Relaxed structures from a DFT study of the Si-terminated fluorite NiSi2(111) / one sheet of graphene / Si-terminated fluorite NiSi2(111) junction

They can include metastable forms and reference structures, such as a clean host or a free molecule. Learned potentials proposed many of the starting structures, and made any amorphous part.

The stack (14 C, 24 Ni and 48 Si atoms), relaxed in r2SCAN+rVV10 under constraints:
86
Lattice="6.5398 0 0 -3.2699 5.6636 0 0 0 43" pbc="T T F"
Si 2.18 0 6.5
Si -1.09 1.888 6.5
Si 2.18 3.776 6.5
Ni 0 0 7.289
Ni 3.27 1.888 7.289
Ni 0 3.776 7.289
Si 4.36 0 8.078
Si 1.09 1.888 8.078
Si -2.18 3.776 8.078
Si 0 0 9.619
Si 3.27 1.888 9.619
Si 0 3.776 9.619
Ni 4.36 0 10.408
Ni 1.09 1.888 10.408
Ni -2.18 3.776 10.408
Si 2.18 0 11.197
Si -1.09 1.888 11.197
Si 2.18 3.776 11.197
Si 4.355 0.004 12.737
Si 1.085 1.892 12.737
Si 4.355 3.78 12.737
Ni 2.175 0.004 13.523
Ni 5.445 1.892 13.523
Ni 2.175 3.78 13.524
Si 6.534 0.005 14.317
Si 3.264 1.892 14.316
Si -0.006 3.78 14.319
Si 2.171 0.006 15.886
Si 5.442 1.894 15.887
Si 2.171 3.783 15.887
Ni 6.532 0.007 16.602
Ni 3.262 1.895 16.598
Ni -0.008 3.783 16.604
Si 4.352 0.008 17.314
Si 1.084 1.895 17.313
Si 4.351 3.782 17.316
C 5.319 0.095 20.703
C 0.18 0.365 20.706
C 2.983 0.905 20.701
C 4.385 1.174 20.699
C 0.646 1.713 20.699
C 2.047 1.983 20.699
C 4.851 2.522 20.693
C -0.288 2.792 20.695
C 2.514 3.332 20.697
C 3.916 3.601 20.694
C 0.179 4.141 20.692
C 1.58 4.41 20.696
C -2.156 4.951 20.7
C -0.754 5.219 20.696
Si 2.897 0.851 24.078
Si -0.374 2.739 24.083
Si 2.896 4.626 24.081
Ni 0.717 0.852 24.793
Ni 3.987 2.739 24.794
Ni 0.717 4.627 24.794
Si 5.077 0.851 25.509
Si 1.808 2.74 25.509
Si -1.463 4.628 25.509
Si 0.715 0.853 27.077
Si 3.985 2.742 27.078
Si 0.715 4.629 27.078
Ni 5.074 0.854 27.872
Ni 1.804 2.741 27.872
Ni -1.466 4.629 27.872
Si 2.894 0.854 28.658
Si -0.376 2.742 28.658
Si 2.894 4.63 28.658
Si 5.069 0.857 30.198
Si 1.799 2.745 30.198
Si -1.471 4.633 30.198
Ni 2.889 0.857 30.987
Ni -0.381 2.745 30.987
Ni 2.889 4.633 30.987
Si 0.709 0.857 31.776
Si 3.979 2.745 31.776
Si 0.709 4.633 31.776
Si 2.889 0.857 33.318
Si -0.381 2.745 33.318
Si 2.889 4.633 33.318
Ni 0.709 0.857 34.106
Ni 3.979 2.745 34.106
Ni 0.709 4.633 34.106
Si 5.069 0.857 34.895
Si 1.799 2.745 34.895
Si -1.471 4.633 34.895

The stack (14 C, 24 Ni and 48 Si atoms), relaxed in r2SCAN+rVV10 under constraints:
86
Lattice="6.5398 0 0 -3.2699 5.6636 0 0 0 43" pbc="T T F"
Si 2.18 0 6.5
Si -1.09 1.888 6.5
Si 2.18 3.776 6.5
Ni 0 0 7.289
Ni 3.27 1.888 7.289
Ni 0 3.776 7.289
Si 4.36 0 8.078
Si 1.09 1.888 8.078
Si -2.18 3.776 8.078
Si 0 0 9.619
Si 3.27 1.888 9.619
Si 0 3.776 9.619
Ni 4.36 0 10.408
Ni 1.09 1.888 10.408
Ni -2.18 3.776 10.408
Si 2.18 0 11.197
Si -1.09 1.888 11.197
Si 2.18 3.776 11.197
Si 4.355 0.002 12.737
Si 1.085 1.89 12.737
Si 4.355 3.778 12.737
Ni 2.175 0.002 13.524
Ni 5.445 1.889 13.522
Ni 2.175 3.778 13.523
Si 6.533 0.002 14.318
Si 3.264 1.89 14.316
Si -0.006 3.777 14.317
Si 2.171 0.002 15.887
Si 5.441 1.889 15.886
Si 2.171 3.777 15.887
Ni 6.531 0.002 16.603
Ni 3.262 1.889 16.6
Ni -0.008 3.777 16.6
Si 4.35 0.001 17.316
Si 1.083 1.889 17.313
Si 4.353 3.778 17.313
C 3.865 0.139 20.671
C 0.127 0.677 20.681
C 1.53 0.946 20.673
C 4.333 1.489 20.675
C -0.806 1.757 20.677
C 1.997 2.296 20.68
C 3.399 2.565 20.685
C -0.338 3.105 20.682
C 1.063 3.374 20.684
C 3.865 3.914 20.688
C -1.271 4.185 20.679
C 1.53 4.722 20.683
C 2.931 4.993 20.689
C -0.806 5.532 20.669
Si 0.961 1.549 24.047
Si 4.228 3.438 24.045
Si 0.961 5.324 24.046
Ni 5.32 1.55 24.756
Ni 2.05 3.437 24.762
Ni -1.219 5.325 24.758
Si 3.141 1.549 25.473
Si -0.13 3.437 25.474
Si 3.141 5.326 25.473
Si 5.318 1.55 27.041
Si 2.048 3.437 27.044
Si -1.221 5.325 27.043
Ni 3.137 1.549 27.837
Ni -0.133 3.437 27.838
Ni 3.137 5.326 27.836
Si 0.957 1.549 28.623
Si 4.227 3.437 28.623
Si 0.957 5.325 28.623
Si 3.133 1.552 30.163
Si -0.137 3.44 30.163
Si 3.133 5.328 30.163
Ni 0.953 1.552 30.952
Ni 4.222 3.44 30.952
Ni 0.953 5.328 30.952
Si 5.312 1.552 31.74
Si 2.043 3.44 31.74
Si -1.227 5.328 31.74
Si 0.953 1.552 33.282
Si 4.222 3.44 33.282
Si 0.953 5.328 33.282
Ni 5.312 1.552 34.071
Ni 2.043 3.44 34.071
Ni -1.227 5.328 34.071
Si 3.133 1.552 34.86
Si -0.137 3.44 34.86
Si 3.133 5.328 34.86

The stack (14 C, 24 Ni and 48 Si atoms), relaxed in r2SCAN+rVV10 under constraints:
86
Lattice="6.5398 0 0 -3.2699 5.6636 0 0 0 43" pbc="T T F"
Si 2.18 0 6.5
Si -1.09 1.888 6.5
Si 2.18 3.776 6.5
Ni 0 0 7.289
Ni 3.27 1.888 7.289
Ni 0 3.776 7.289
Si 4.36 0 8.078
Si 1.09 1.888 8.078
Si -2.18 3.776 8.078
Si 0 0 9.619
Si 3.27 1.888 9.619
Si 0 3.776 9.619
Ni 4.36 0 10.408
Ni 1.09 1.888 10.408
Ni -2.18 3.776 10.408
Si 2.18 0 11.197
Si -1.09 1.888 11.197
Si 2.18 3.776 11.197
Si 4.355 0.004 12.737
Si 1.085 1.892 12.737
Si 4.355 3.78 12.737
Ni 2.175 0.005 13.524
Ni 5.445 1.892 13.523
Ni 2.175 3.78 13.523
Si 6.533 0.005 14.318
Si 3.264 1.893 14.318
Si -0.006 3.78 14.316
Si 2.172 0.007 15.887
Si 5.44 1.894 15.886
Si 2.171 3.783 15.886
Ni 6.531 0.007 16.602
Ni 3.262 1.895 16.603
Ni -0.009 3.783 16.599
Si 4.351 0.007 17.314
Si 1.082 1.895 17.312
Si 4.353 3.785 17.316
C 6.074 0.429 20.697
C 0.936 0.698 20.701
C 3.739 1.24 20.699
C 5.14 1.508 20.696
C 1.403 2.048 20.702
C 2.804 2.317 20.703
C -0.932 2.856 20.698
C 0.469 3.127 20.698
C 3.271 3.665 20.698
C -1.867 3.935 20.695
C 0.936 4.475 20.691
C 2.337 4.744 20.694
C -1.4 5.284 20.697
C 0.002 5.552 20.693
Si 3.029 0.846 24.08
Si -0.244 2.732 24.081
Si 3.028 4.619 24.082
Ni 0.848 0.845 24.79
Ni 4.118 2.733 24.799
Ni 0.848 4.621 24.793
Si 5.208 0.844 25.509
Si 1.938 2.733 25.509
Si -1.331 4.622 25.509
Si 0.846 0.847 27.076
Si 4.115 2.735 27.08
Si 0.846 4.623 27.078
Ni 5.205 0.847 27.872
Ni 1.934 2.735 27.872
Ni -1.335 4.623 27.872
Si 3.025 0.847 28.658
Si -0.246 2.735 28.658
Si 3.024 4.623 28.658
Si 5.2 0.851 30.198
Si 1.93 2.739 30.198
Si -1.34 4.627 30.198
Ni 3.02 0.851 30.987
Ni -0.25 2.739 30.987
Ni 3.02 4.627 30.987
Si 0.84 0.851 31.776
Si 4.11 2.739 31.776
Si 0.84 4.627 31.776
Si 3.02 0.851 33.318
Si -0.25 2.739 33.318
Si 3.02 4.627 33.318
Ni 0.84 0.851 34.106
Ni 4.11 2.739 34.106
Ni 0.84 4.627 34.106
Si 5.2 0.851 34.895
Si 1.93 2.739 34.895
Si -1.34 4.627 34.895

One of the parted halves (14 C, 12 Ni and 24 Si atoms), relaxed in r2SCAN+rVV10 with the first 18 atoms held:
50
Lattice="6.5398 0 0 -3.2699 5.6636 0 0 0 43" pbc="T T F"
Si 2.18 0 6.5
Si -1.09 1.888 6.5
Si 2.18 3.776 6.5
Ni 0 0 7.289
Ni 3.27 1.888 7.289
Ni 0 3.776 7.289
Si 4.36 0 8.078
Si 1.09 1.888 8.078
Si -2.18 3.776 8.078
Si 0 0 9.619
Si 3.27 1.888 9.619
Si 0 3.776 9.619
Ni 4.36 0 10.408
Ni 1.09 1.888 10.408
Ni -2.18 3.776 10.408
Si 2.18 0 11.197
Si -1.09 1.888 11.197
Si 2.18 3.776 11.197
Si 4.356 0.003 12.737
Si 1.086 1.891 12.737
Si 4.356 3.779 12.737
Ni 2.177 0.003 13.524
Ni 5.446 1.891 13.522
Ni 2.176 3.779 13.523
Si 6.535 0.004 14.316
Si 3.266 1.892 14.318
Si -0.005 3.779 14.317
Si 2.174 0.004 15.886
Si 5.443 1.893 15.885
Si 2.174 3.78 15.886
Ni 6.533 0.005 16.598
Ni 3.264 1.892 16.602
Ni -0.006 3.78 16.602
Si 4.355 0.004 17.313
Si 1.085 1.892 17.313
Si 4.354 3.782 17.313
C 1.645 0.224 20.731
C 3.047 0.494 20.732
C 5.849 1.033 20.732
C 0.711 1.302 20.732
C 3.514 1.843 20.732
C 4.915 2.111 20.731
C 1.178 2.652 20.736
C 2.58 2.921 20.734
C -1.157 3.46 20.734
C 0.244 3.73 20.74
C 3.047 4.27 20.733
C -2.091 4.539 20.731
C 0.711 5.078 20.737
C 2.113 5.348 20.735

One of the parted halves (12 Ni and 24 Si atoms), relaxed in r2SCAN+rVV10 with the first 18 atoms held:
36
Lattice="6.5398 0 0 -3.2699 5.6636 0 0 0 43" pbc="T T F"
Si 3.133 1.552 30.163
Si -0.137 3.44 30.163
Si 3.133 5.328 30.163
Ni 0.953 1.552 30.952
Ni 4.222 3.44 30.952
Ni 0.953 5.328 30.952
Si 5.312 1.552 31.74
Si 2.043 3.44 31.74
Si -1.227 5.328 31.74
Si 0.953 1.552 33.282
Si 4.222 3.44 33.282
Si 0.953 5.328 33.282
Ni 5.312 1.552 34.071
Ni 2.043 3.44 34.071
Ni -1.227 5.328 34.071
Si 3.133 1.552 34.86
Si -0.137 3.44 34.86
Si 3.133 5.328 34.86
Si 0.959 1.547 24.043
Si 4.229 3.435 24.043
Si 0.959 5.323 24.043
Ni 5.32 1.548 24.762
Ni 2.05 3.436 24.762
Ni -1.22 5.324 24.762
Si 3.14 1.548 25.473
Si -0.13 3.436 25.473
Si 3.14 5.324 25.473
Si 5.318 1.549 27.043
Si 2.048 3.437 27.043
Si -1.222 5.325 27.043
Ni 3.137 1.55 27.837
Ni -0.133 3.437 27.837
Ni 3.137 5.325 27.837
Si 0.957 1.55 28.623
Si 4.227 3.437 28.623
Si 0.957 5.325 28.623
